Relaxed structures: Pm-3m ScF3(110) on R-3c AlF3(10-14)

3 cells of ScF3(110) on 2 of AlF3(10-14), with [1-11] along [20-2-1]; the film is strained by −0.8% and −2.9% in the plane and +1.5% along its normal. The learned potential PET-MAD placed the film on the substrate, for up to three pairs of terminations. DFT then relaxed up to 6 Å on each side of the interface, with the rest of the substrate held and the rest of the film rigid, and the same atoms of each slab alone.

The interface (32 Al, 159 F and 21 Sc atoms), relaxed in r2SCAN+rVV10:
212
Lattice="0 6.9255 0 -9.5902 0 0 0 0 53.76" pbc="T T F"
F -6.761 4.644 6.547
F -1.966 4.644 6.547
F -7.792 1.222 6.61
F -2.997 1.222 6.61
Al -7.208 1.036 8.133
Al -2.413 1.036 8.133
Al -7.195 4.487 8.119
Al -2.4 4.487 8.119
F -6.686 2.762 8.251
F -1.89 2.762 8.251
F -7.676 6.228 8.255
F -2.881 6.228 8.255
F -5.689 0.614 8.984
F -0.893 0.614 8.984
F -8.694 4.067 8.985
F -3.899 4.067 8.985
F -8.18 1.339 9.591
F -3.385 1.339 9.591
F -6.201 4.794 9.565
F -1.406 4.794 9.565
Al -9.583 4.33 10.548
Al -4.788 4.33 10.548
Al -4.806 0.865 10.552
Al -0.011 0.865 10.552
F -5.294 2.599 10.582
F -0.499 2.599 10.582
F -9.085 6.067 10.571
F -4.29 6.067 10.571
F -6.263 0.437 11.515
F -1.468 0.437 11.515
F -8.127 3.915 11.523
F -3.332 3.915 11.523
F -8.654 1.125 12.066
F -3.859 1.125 12.066
F -5.745 4.593 12.057
F -0.95 4.593 12.057
Al -7.193 0.713 13.044
Al -2.398 0.713 13.044
F -6.708 2.445 13.044
F -1.913 2.445 13.044
Al -7.193 4.176 13.044
Al -2.398 4.176 13.044
F -7.677 5.907 13.044
F -2.882 5.907 13.044
F -5.752 0.306 14.039
F -0.957 0.306 14.039
F -8.634 3.769 14.039
F -3.839 3.769 14.039
F -8.149 0.977 14.543
F -3.354 0.977 14.543
F -6.236 4.44 14.543
F -1.441 4.44 14.543
Al -4.795 0.571 15.538
Al 0 0.571 15.538
F -5.28 2.302 15.538
F -0.484 2.302 15.538
Al -4.795 4.033 15.538
Al 0 4.033 15.538
F -9.106 5.765 15.538
F -4.311 5.765 15.538
F -6.236 0.164 16.534
F -1.441 0.164 16.534
F -8.149 3.627 16.534
F -3.354 3.627 16.534
F -8.634 0.835 17.038
F -3.839 0.835 17.038
F -5.752 4.298 17.038
F -0.957 4.298 17.038
Al -7.193 0.428 18.033
Al -2.398 0.428 18.033
F -6.708 2.159 18.033
F -1.913 2.159 18.033
Al -7.193 3.891 18.033
Al -2.398 3.891 18.033
F -7.677 5.622 18.033
F -2.882 5.622 18.033
F -5.752 0.021 19.028
F -0.957 0.021 19.028
F -8.634 3.484 19.028
F -3.839 3.484 19.028
F -8.149 0.692 19.532
F -3.354 0.692 19.532
F -6.236 4.155 19.532
F -1.441 4.155 19.532
Al -4.795 0.285 20.527
Al 0 0.285 20.527
F -5.28 2.017 20.527
F -0.484 2.017 20.527
Al -4.795 3.748 20.527
Al 0 3.748 20.527
F -9.106 5.479 20.527
F -4.311 5.479 20.527
F -8.161 3.328 21.53
F -3.354 3.341 21.529
F -6.193 6.777 21.561
F -1.437 6.835 21.567
F -8.596 0.551 21.999
F -3.845 0.57 22.04
F -5.753 4.037 21.991
F -0.954 4.006 22.056
Al -7.158 0.142 23.039
F -6.657 1.881 22.995
Al -7.169 3.612 22.985
Al -2.418 3.623 23.035
F -7.691 5.338 22.994
F -2.915 5.345 23.021
Al -2.444 0.16 23.073
F -1.932 1.892 23.063
F -8.533 3.167 24.097
F -3.835 3.211 24.052
F -1.019 6.645 24.061
F -5.839 6.655 24.208
F -8.194 0.49 24.431
F -6.177 3.941 24.406
F -3.403 0.396 24.592
F -1.476 3.955 24.576
F -0.581 1.783 25.411
Al -0.015 3.514 25.443
F -9.01 5.237 25.395
Al -9.562 0.058 25.465
F -5.364 1.744 25.537
Al -4.855 3.488 25.502
F -4.289 5.216 25.627
Al -4.808 0.03 25.736
F -3.472 3.129 26.585
F -1.121 6.434 26.726
F -6.12 3.693 26.772
F -8.555 0.571 26.866
F -6.032 6.331 26.932
F -9.341 3.455 27.092
F -3.857 0.619 27.172
F -1.499 1.504 28.376
Sc -3.319 2.292 28.411
Sc -6.436 4.798 28.395
Sc -0.102 0.067 28.454
F -8.262 5.58 28.582
F -4.745 3.686 28.829
F -7.215 3.489 29.74
F -8.781 1.16 29.834
F -2.365 3.49 29.754
F -5.78 6.037 29.776
F -1.119 5.953 29.796
F -3.953 1.165 29.886
Sc -8.046 2.406 31.23
F -0.025 3.609 31.213
Sc -1.698 4.668 31.235
Sc -4.874 0.07 31.285
F -6.42 1.296 31.322
F -3.377 5.71 31.28
F -8.87 1.227 32.689
F -4.074 1.227 32.689
F -7.271 3.536 32.689
F -2.476 3.536 32.689
F -5.673 5.844 32.689
F -0.878 5.844 32.689
Sc -0.078 0.073 34.136
F -1.677 1.227 34.136
Sc -3.275 2.382 34.136
F -4.874 3.536 34.136
Sc -6.472 4.69 34.136
F -8.07 5.844 34.136
F -8.87 1.227 35.583
F -4.074 1.227 35.583
F -7.271 3.536 35.583
F -2.476 3.536 35.583
F -5.673 5.844 35.583
F -0.878 5.844 35.583
Sc -4.874 0.073 37.029
F -6.472 1.227 37.029
Sc -8.07 2.382 37.029
F -0.078 3.536 37.029
Sc -1.677 4.69 37.029
F -3.275 5.844 37.029
F -8.87 1.227 38.476
F -4.074 1.227 38.476
F -7.271 3.536 38.476
F -2.476 3.536 38.476
F -5.673 5.844 38.476
F -0.878 5.844 38.476
Sc -0.078 0.073 39.923
F -1.677 1.227 39.923
Sc -3.275 2.382 39.923
F -4.874 3.536 39.923
Sc -6.472 4.69 39.923
F -8.07 5.844 39.923
F -8.87 1.227 41.369
F -4.074 1.227 41.369
F -7.271 3.536 41.369
F -2.476 3.536 41.369
F -5.673 5.844 41.369
F -0.878 5.844 41.369
Sc -4.867 0.079 42.81
F -6.488 1.201 42.795
Sc -8.063 2.387 42.81
F -0.094 3.509 42.795
Sc -1.67 4.695 42.81
F -3.291 5.818 42.795
F -8.914 1.172 44.208
F -2.52 3.481 44.208
F -5.717 5.789 44.208
F -4.136 1.129 44.324
F -7.333 3.437 44.324
F -0.94 5.746 44.324
Sc -0.037 0.105 45.688
Sc -3.234 2.414 45.688
Sc -6.431 4.722 45.688
F -1.881 0.916 45.829
F -5.077 3.225 45.829
F -8.274 5.533 45.829
F -9.005 0.967 47.182
F -2.611 3.276 47.182
F -5.808 5.584 47.182

The strained slab of Pm-3m ScF3(110) alone (63 F and 21 Sc atoms), relaxed in r2SCAN+rVV10:
84
Lattice="0 6.9255 0 -9.5902 0 0 0 0 33.6" pbc="T T F"
F -1.498 6.127 6.525
F -8.645 2.04 6.894
F -5.522 4.664 7.023
F -6.005 2.03 7.989
F -2.97 4.451 8.234
Sc -7.842 1.244 8.332
Sc -4.767 3.583 8.302
Sc -1.427 5.774 8.31
F -9.285 6.79 8.569
F -2.328 0.029 9.629
F -0.607 4.409 9.557
F -6.813 6.894 9.592
F -3.85 2.294 9.679
F -8.348 2.405 9.838
F -5.543 4.454 9.869
Sc -3.059 1.205 11.135
F -1.378 2.258 11.113
Sc -9.428 3.506 11.164
F -7.953 4.812 11.19
Sc -6.254 5.824 11.166
F -4.595 6.896 11.206
F -7.045 0.045 12.596
F -2.25 0.045 12.596
F -8.644 2.354 12.596
F -3.849 2.354 12.596
F -5.447 4.662 12.596
F -0.652 4.662 12.596
F -9.443 0.045 14.043
Sc -7.845 1.2 14.043
F -6.246 2.354 14.043
Sc -4.648 3.508 14.043
F -3.049 4.662 14.043
Sc -1.451 5.817 14.043
F -7.045 0.045 15.49
F -2.25 0.045 15.49
F -8.644 2.354 15.49
F -3.849 2.354 15.49
F -5.447 4.662 15.49
F -0.652 4.662 15.49
F -4.648 0.045 16.936
Sc -3.049 1.2 16.936
F -1.451 2.354 16.936
Sc -9.443 3.508 16.936
F -7.845 4.662 16.936
Sc -6.246 5.817 16.936
F -7.045 0.045 18.383
F -2.25 0.045 18.383
F -8.644 2.354 18.383
F -3.849 2.354 18.383
F -5.447 4.662 18.383
F -0.652 4.662 18.383
F -9.443 0.045 19.83
Sc -7.845 1.2 19.83
F -6.246 2.354 19.83
Sc -4.648 3.508 19.83
F -3.049 4.662 19.83
Sc -1.451 5.817 19.83
F -7.045 0.045 21.276
F -2.25 0.045 21.276
F -8.644 2.354 21.276
F -3.849 2.354 21.276
F -5.447 4.662 21.276
F -0.652 4.662 21.276
F -4.632 0.019 22.702
Sc -3.056 1.205 22.717
F -1.435 2.327 22.702
Sc -9.45 3.514 22.717
F -7.829 4.636 22.702
Sc -6.253 5.822 22.717
F -8.599 2.299 24.115
F -5.402 4.607 24.115
F -2.206 6.916 24.115
F -3.787 2.255 24.231
F -0.59 4.564 24.231
F -6.983 6.872 24.231
Sc -7.886 1.232 25.595
Sc -4.689 3.54 25.595
Sc -1.492 5.849 25.595
F -6.042 2.043 25.736
F -2.845 4.351 25.736
F -9.239 6.66 25.736
F -8.508 2.094 27.089
F -5.312 4.402 27.089
F -2.115 6.711 27.089

The interface (32 Al, 159 F and 21 Sc atoms), relaxed in r2SCAN+rVV10:
212
Lattice="0 6.9255 0 -9.5902 0 0 0 0 53.76" pbc="T T F"
F -7.95 1.26 6.613
F -3.155 1.26 6.613
F -6.472 4.708 6.592
F -1.677 4.708 6.592
Al -7.239 1.037 8.082
Al -2.444 1.037 8.082
Al -7.151 4.495 8.077
Al -2.356 4.495 8.077
F -6.693 2.757 8.181
F -1.898 2.757 8.181
F -7.683 6.22 8.18
F -2.888 6.22 8.18
F -5.718 0.62 8.941
F -0.922 0.62 8.941
F -8.667 4.078 8.94
F -3.872 4.078 8.94
F -8.187 1.332 9.55
F -3.392 1.332 9.55
F -6.195 4.795 9.54
F -1.4 4.795 9.54
Al -4.818 0.869 10.508
Al -0.022 0.869 10.508
F -5.299 2.608 10.528
F -0.504 2.608 10.528
Al -9.569 4.331 10.506
Al -4.774 4.331 10.506
F -9.09 6.071 10.528
F -4.295 6.071 10.528
F -6.269 0.449 11.473
F -1.473 0.449 11.473
F -8.12 3.911 11.474
F -3.325 3.911 11.474
F -8.658 1.129 12.024
F -3.863 1.129 12.024
F -5.729 4.591 12.022
F -0.934 4.591 12.022
Al -7.193 0.713 13.002
Al -2.398 0.713 13.002
F -6.708 2.445 13.002
F -1.913 2.445 13.002
Al -7.193 4.176 13.002
Al -2.398 4.176 13.002
F -7.677 5.907 13.002
F -2.882 5.907 13.002
F -5.752 0.306 13.997
F -0.957 0.306 13.997
F -8.634 3.769 13.997
F -3.839 3.769 13.997
F -8.149 0.977 14.501
F -3.354 0.977 14.501
F -6.236 4.44 14.501
F -1.441 4.44 14.501
Al -4.795 0.571 15.496
Al 0 0.571 15.496
F -5.28 2.302 15.496
F -0.484 2.302 15.496
Al -4.795 4.033 15.496
Al 0 4.033 15.496
F -9.106 5.765 15.496
F -4.311 5.765 15.496
F -6.236 0.164 16.491
F -1.441 0.164 16.491
F -8.149 3.627 16.491
F -3.354 3.627 16.491
F -8.634 0.835 16.995
F -3.839 0.835 16.995
F -5.752 4.298 16.995
F -0.957 4.298 16.995
Al -7.193 0.428 17.99
Al -2.398 0.428 17.99
F -6.708 2.159 17.99
F -1.913 2.159 17.99
Al -7.193 3.891 17.99
Al -2.398 3.891 17.99
F -7.677 5.622 17.99
F -2.882 5.622 17.99
F -5.752 0.021 18.985
F -0.957 0.021 18.985
F -8.634 3.484 18.985
F -3.839 3.484 18.985
F -8.149 0.692 19.489
F -3.354 0.692 19.489
F -6.236 4.155 19.489
F -1.441 4.155 19.489
Al -4.795 0.285 20.485
Al 0 0.285 20.485
F -5.28 2.017 20.485
F -0.484 2.017 20.485
Al -4.795 3.748 20.485
Al 0 3.748 20.485
F -9.106 5.479 20.485
F -4.311 5.479 20.485
F -3.392 3.321 21.516
F -8.154 3.36 21.521
F -6.235 6.804 21.489
F -1.432 6.79 21.486
F -3.838 0.576 21.949
F -8.633 0.554 22.009
F -5.739 4.03 21.999
F -0.999 4.017 21.954
Al -2.422 0.151 22.94
Al -7.174 0.163 22.993
F -6.674 1.883 22.979
F -1.903 1.877 22.952
Al -7.144 3.624 23.027
Al -2.432 3.608 22.998
F -2.934 5.346 22.95
F -7.656 5.358 23.031
F -8.564 3.181 24.02
F -1.054 6.629 24.045
F -5.757 6.674 24.005
F -3.753 3.195 24.163
F -3.413 0.481 24.362
F -1.395 3.96 24.393
F -8.118 0.492 24.537
F -6.184 3.859 24.547
F -0.579 1.775 25.348
Al -9.585 0.051 25.397
Al -0.024 3.519 25.42
F -9.014 5.247 25.376
Al -4.736 0.027 25.454
F -4.22 5.21 25.491
F -5.294 1.758 25.588
Al -4.777 3.496 25.691
F -6.112 6.597 26.547
F -3.468 0.232 26.719
F -8.458 2.968 26.678
F -1.031 4.025 26.823
F -3.554 2.868 26.888
F -0.322 6.904 27.033
F -5.724 4.075 27.134
Sc -3.132 1.328 28.343
F -8.086 4.985 28.308
Sc -9.47 3.535 28.406
Sc -6.255 5.75 28.367
F -1.314 2.128 28.549
F -4.816 0.2 28.789
F -7.207 0.027 29.708
F -2.355 0.022 29.692
F -8.442 2.495 29.743
F -3.806 2.563 29.723
F -5.644 4.611 29.845
F -0.78 4.626 29.795
F -9.548 0.149 31.167
Sc -7.874 1.206 31.187
F -6.193 2.241 31.247
Sc -4.698 3.529 31.237
Sc -1.526 5.869 31.184
F -3.154 4.758 31.26
F -7.095 0.073 32.644
F -2.3 0.073 32.644
F -8.694 2.381 32.644
F -3.898 2.381 32.644
F -5.497 4.69 32.644
F -0.702 4.69 32.644
F -4.698 0.073 34.09
Sc -3.099 1.227 34.09
F -1.501 2.381 34.09
Sc -9.493 3.535 34.09
F -7.894 4.69 34.09
Sc -6.296 5.844 34.09
F -7.095 0.073 35.537
F -2.3 0.073 35.537
F -8.694 2.381 35.537
F -3.898 2.381 35.537
F -5.497 4.69 35.537
F -0.702 4.69 35.537
F -9.493 0.073 36.984
Sc -7.894 1.227 36.984
F -6.296 2.381 36.984
Sc -4.698 3.535 36.984
F -3.099 4.69 36.984
Sc -1.501 5.844 36.984
F -7.095 0.073 38.431
F -2.3 0.073 38.431
F -8.694 2.381 38.431
F -3.898 2.381 38.431
F -5.497 4.69 38.431
F -0.702 4.69 38.431
F -4.698 0.073 39.877
Sc -3.099 1.227 39.877
F -1.501 2.381 39.877
Sc -9.493 3.535 39.877
F -7.894 4.69 39.877
Sc -6.296 5.844 39.877
F -7.095 0.073 41.324
F -2.3 0.073 41.324
F -8.694 2.381 41.324
F -3.898 2.381 41.324
F -5.497 4.69 41.324
F -0.702 4.69 41.324
F -9.508 0.099 42.75
F -6.312 2.408 42.75
F -3.115 4.716 42.75
Sc -7.887 1.222 42.764
Sc -4.691 3.53 42.764
Sc -1.494 5.839 42.764
F -2.345 0.128 44.163
F -8.738 2.437 44.163
F -5.541 4.745 44.163
F -7.157 0.171 44.278
F -3.96 2.48 44.278
F -0.764 4.788 44.278
Sc -3.058 1.195 45.642
Sc -9.452 3.503 45.642
Sc -6.255 5.812 45.642
F -4.902 0.384 45.784
F -1.705 2.692 45.784
F -8.098 5.001 45.784
F -2.435 0.333 47.136
F -8.829 2.641 47.136
F -5.632 4.95 47.136

The interface (32 Al, 159 F and 21 Sc atoms), relaxed in r2SCAN+rVV10:
212
Lattice="0 6.9255 0 -9.5902 0 0 0 0 53.76" pbc="T T F"
F -7.52 1.108 6.512
F -2.725 1.108 6.512
F -6.388 4.782 6.749
F -1.593 4.782 6.749
Al -7.21 1 8.123
Al -2.415 1 8.123
F -6.756 2.754 8.243
F -1.961 2.754 8.243
Al -7.179 4.502 8.18
Al -2.384 4.502 8.18
F -7.77 6.205 8.263
F -2.975 6.205 8.263
F -5.715 0.606 9.018
F -0.92 0.606 9.018
F -8.71 4.073 9.017
F -3.915 4.073 9.017
F -8.21 1.327 9.57
F -3.415 1.327 9.57
F -6.23 4.785 9.649
F -1.435 4.785 9.649
Al -4.813 0.862 10.582
Al -0.018 0.862 10.582
F -5.307 2.594 10.601
F -0.512 2.594 10.601
Al -9.578 4.321 10.593
Al -4.783 4.321 10.593
F -9.1 6.06 10.615
F -4.305 6.06 10.615
F -6.276 0.455 11.55
F -1.481 0.455 11.55
F -8.109 3.909 11.551
F -3.314 3.909 11.551
F -8.633 1.135 12.08
F -3.838 1.135 12.08
F -5.738 4.587 12.106
F -0.943 4.587 12.106
Al -7.193 0.713 13.086
Al -2.398 0.713 13.086
F -6.708 2.445 13.086
F -1.913 2.445 13.086
Al -7.193 4.176 13.086
Al -2.398 4.176 13.086
F -7.677 5.907 13.086
F -2.882 5.907 13.086
F -5.752 0.306 14.081
F -0.957 0.306 14.081
F -8.634 3.769 14.081
F -3.839 3.769 14.081
F -8.149 0.977 14.585
F -3.354 0.977 14.585
F -6.236 4.44 14.585
F -1.441 4.44 14.585
Al -4.795 0.571 15.58
Al 0 0.571 15.58
F -5.28 2.302 15.58
F -0.484 2.302 15.58
Al -4.795 4.033 15.58
Al 0 4.033 15.58
F -9.106 5.765 15.58
F -4.311 5.765 15.58
F -6.236 0.164 16.576
F -1.441 0.164 16.576
F -8.149 3.627 16.576
F -3.354 3.627 16.576
F -8.634 0.835 17.079
F -3.839 0.835 17.079
F -5.752 4.298 17.079
F -0.957 4.298 17.079
Al -7.193 0.428 18.075
Al -2.398 0.428 18.075
F -6.708 2.159 18.075
F -1.913 2.159 18.075
Al -7.193 3.891 18.075
Al -2.398 3.891 18.075
F -7.677 5.622 18.075
F -2.882 5.622 18.075
F -5.752 0.021 19.07
F -0.957 0.021 19.07
F -8.634 3.484 19.07
F -3.839 3.484 19.07
F -8.149 0.692 19.574
F -3.354 0.692 19.574
F -6.236 4.155 19.574
F -1.441 4.155 19.574
Al -4.795 0.285 20.569
Al 0 0.285 20.569
F -5.28 2.017 20.569
F -0.484 2.017 20.569
Al -4.795 3.748 20.569
Al 0 3.748 20.569
F -9.106 5.479 20.569
F -4.311 5.479 20.569
F -8.188 3.318 21.605
F -3.355 3.371 21.608
F -6.228 6.79 21.565
F -1.444 6.81 21.574
F -8.632 0.571 22.031
F -5.794 4.024 22.039
F -3.841 0.545 22.097
F -0.944 4.029 22.086
Al -7.216 0.146 23.022
F -6.704 1.874 23.033
F -7.733 5.342 23.031
Al -2.38 0.16 23.086
F -1.881 1.882 23.077
Al -7.224 3.607 23.085
Al -2.348 3.622 23.119
F -2.859 5.356 23.116
F -3.774 3.182 24.105
F -5.851 6.62 24.128
F -0.968 6.658 24.103
F -8.546 3.183 24.246
F -8.202 0.474 24.445
F -6.187 3.963 24.48
F -3.325 0.473 24.635
F -1.38 3.848 24.636
F -5.365 1.77 25.44
Al -9.522 0.017 25.542
Al -4.801 0.038 25.488
Al -4.818 3.515 25.509
F -4.212 5.243 25.476
F -9.012 5.198 25.585
F -0.493 1.743 25.684
Al -9.559 3.479 25.783
F -1.301 6.584 26.642
F -8.251 0.22 26.801
F -3.65 2.961 26.758
F -5.808 4.015 26.922
F -8.322 2.856 26.971
F -5.18 6.877 27.115
F -0.911 4.06 27.227
Sc -7.89 1.305 28.426
F -3.271 4.987 28.377
Sc -4.642 3.524 28.495
Sc -1.429 5.731 28.461
F -6.081 2.123 28.652
F -9.565 0.159 28.891
F -7.106 0.009 29.776
F -2.377 0.013 29.795
F -8.583 2.536 29.801
F -3.602 2.483 29.823
F -5.528 4.611 29.891
F -0.846 4.578 29.939
F -4.718 0.136 31.254
Sc -3.044 1.192 31.273
F -1.359 2.217 31.344
Sc -9.46 3.511 31.32
F -7.916 4.742 31.327
Sc -6.286 5.854 31.271
F -7.06 0.058 32.728
F -2.265 0.058 32.728
F -8.658 2.366 32.728
F -3.863 2.366 32.728
F -5.461 4.675 32.728
F -0.666 4.675 32.728
F -9.457 0.058 34.175
Sc -7.859 1.212 34.175
F -6.261 2.366 34.175
Sc -4.662 3.52 34.175
F -3.064 4.675 34.175
Sc -1.466 5.829 34.175
F -7.06 0.058 35.621
F -2.265 0.058 35.621
F -8.658 2.366 35.621
F -3.863 2.366 35.621
F -5.461 4.675 35.621
F -0.666 4.675 35.621
F -4.662 0.058 37.068
Sc -3.064 1.212 37.068
F -1.466 2.366 37.068
Sc -9.457 3.52 37.068
F -7.859 4.675 37.068
Sc -6.261 5.829 37.068
F -7.06 0.058 38.515
F -2.265 0.058 38.515
F -8.658 2.366 38.515
F -3.863 2.366 38.515
F -5.461 4.675 38.515
F -0.666 4.675 38.515
F -9.457 0.058 39.961
Sc -7.859 1.212 39.961
F -6.261 2.366 39.961
Sc -4.662 3.52 39.961
F -3.064 4.675 39.961
Sc -1.466 5.829 39.961
F -7.06 0.058 41.408
F -2.265 0.058 41.408
F -8.658 2.366 41.408
F -3.863 2.366 41.408
F -5.461 4.675 41.408
F -0.666 4.675 41.408
F -4.647 0.031 42.834
Sc -3.071 1.217 42.848
F -1.45 2.34 42.834
Sc -9.464 3.526 42.848
F -7.843 4.648 42.834
Sc -6.268 5.834 42.848
F -2.22 0.002 44.247
F -8.614 2.311 44.247
F -5.417 4.619 44.247
F -3.801 2.268 44.362
F -0.604 4.576 44.362
F -6.998 6.885 44.362
Sc -7.9 1.244 45.726
Sc -4.703 3.552 45.726
Sc -1.506 5.861 45.726
F -6.057 2.055 45.868
F -2.86 4.363 45.868
F -9.253 6.672 45.868
F -8.523 2.106 47.22
F -5.326 4.415 47.22
F -2.129 6.723 47.22
